Relaxed surfaces of Te4Y2InAg (R3m)

Miller indices refer to the conventional cell with roughly a = 4.4 Å, c = 45.7 Å. A slab's termination, or an adsorbate's site, needn't be the most stable one. Unless it was free, the lattice is the bulk crystal's, which may come from another functional.

A (11-20) slab (5 Ag, 5 In, 20 Te and 10 Y atoms), relaxed in r2SCAN+rVV10:
40
Lattice="7.6492 0 0 2.5497 15.3391 0 0 0 24.1325" pbc="T T F"
Te 7.695 11.282 7.355
Te 0.111 0.215 7.45
Te 4.918 3.503 7.641
In 7.355 5.505 7.637
Te 2.841 8.086 7.623
Y 2.593 1.671 8.035
Y 5.172 9.796 8.038
Ag 9.389 13.205 8.487
Ag 6.67 12.529 9.59
Y 6.407 1.748 9.74
In 3.818 5.805 9.717
Y 9.042 9.754 9.712
Te 1.277 3.609 9.869
Te 6.48 7.978 9.948
Te 3.875 11.712 9.855
Te 6.478 15.279 9.966
Te 0.038 0.171 12.066
Y 2.636 1.754 12.066
Te 5.175 3.484 12.066
In 7.608 5.678 12.066
Te 2.576 8.117 12.066
Y 5.075 9.805 12.066
Te 7.676 11.489 12.066
Ag 2.476 12.813 12.066
Te 6.48 7.978 14.185
Te 6.478 15.279 14.167
Te 1.277 3.609 14.263
Te 3.875 11.712 14.278
Y 6.407 1.748 14.393
In 3.818 5.805 14.415
Y 9.042 9.754 14.421
Ag 6.67 12.529 14.543
Ag 9.389 13.205 15.645
Y 2.593 1.671 16.097
Y 5.172 9.796 16.094
Te 4.918 3.503 16.491
In 7.355 5.505 16.496
Te 2.841 8.086 16.51
Te 0.111 0.215 16.683
Te 7.695 11.282 16.778

A (0001) slab (1 Ag, 1 In, 4 Te and 2 Y atoms), relaxed in r2SCAN+rVV10 with the first 3 atoms held:
8
Lattice="4.4163 0 0 -2.2081 3.8246 0 0 0 28.2883" pbc="T T F"
Ag 0 0 12.348
Te 0 0 15.06
Y 0 2.55 16.714
Te 0 0 7.755
Y 0 2.55 9.323
Te 2.208 1.275 11.285
Te 2.208 1.275 18.656
In 0 0 20.547

A (1 0 -1 10) slab (4 Ag, 4 In, 16 Te and 8 Y atoms), relaxed in r2SCAN+rVV10 with the first 10 atoms held:
32
Lattice="4.4163 0 0 0 19.9453 0 0 0 26.5432" pbc="T T F"
Y 2.208 2.173 11.139
Te 0 0.086 11.215
Te 2.208 16.214 12.731
Y 0 14.023 12.894
Ag 0 17.945 12.949
Te 2.208 11.888 13.011
In 0 9.265 13.533
Te 2.208 6.828 13.901
Y 0 4.618 14.08
Te 2.208 2.531 14.157
In 0 4.117 7.835
Te 2.208 17.559 7.933
Te 2.208 1.847 8.003
Y 0 19.493 8.341
Te 0 13.758 9.745
Te 0 9.541 9.927
Ag 2.208 15.664 9.909
Y 2.208 11.636 10.083
In 2.208 7.158 10.444
Te 0 4.374 10.984
Te 0 18.836 15.565
Te 0 14.382 15.927
Y 2.208 16.519 15.864
Ag 2.208 0.741 16.265
In 2.208 11.766 16.439
Y 2.208 7.129 16.819
Te 0 9.223 16.87
Te 0 5.032 17.155
Ag 0 2.312 17.613
Y 0 18.948 18.509
Te 2.208 16.911 18.844
Te 2.208 1.187 19.014

A (10-17) slab (4 Ag, 4 In, 16 Te and 8 Y atoms), relaxed in r2SCAN+rVV10 with the first 16 atoms held:
32
Lattice="4.4163 0 0 -2.2081 17.7461 0 0 0 26.5816" pbc="T T F"
Te 2.208 2.02 10.956
Y 0 4.091 11.226
Te 2.208 6.301 11.415
Te 2.208 11.438 11.376
In 0 8.765 11.457
Y 0 13.563 11.615
Te 2.208 15.751 11.817
Ag 0 17.422 12.32
Te 0 3.944 14.262
Y 2.208 6.014 14.532
Te 0 8.224 14.721
Te 0 13.361 14.682
In 2.208 10.688 14.762
Y 2.208 15.486 14.921
Te 0 17.674 15.123
Ag 0 1.599 15.626
Te 0 0.142 7.346
Y 2.208 2.022 8.015
Te 0 4.283 8.14
In 2.208 6.797 8.084
Te 0 9.529 8.169
Y 2.208 11.571 8.458
Te 0 13.78 8.518
Ag 2.208 15.619 8.848
Ag 2.208 3.1 17.231
Te 2.208 5.856 17.64
Y 0 7.974 17.636
In 0 12.568 17.967
Te 2.208 15.354 18.012
Y 0 17.493 18.027
Te 2.208 10.047 18.054
Te 0 1.828 18.576
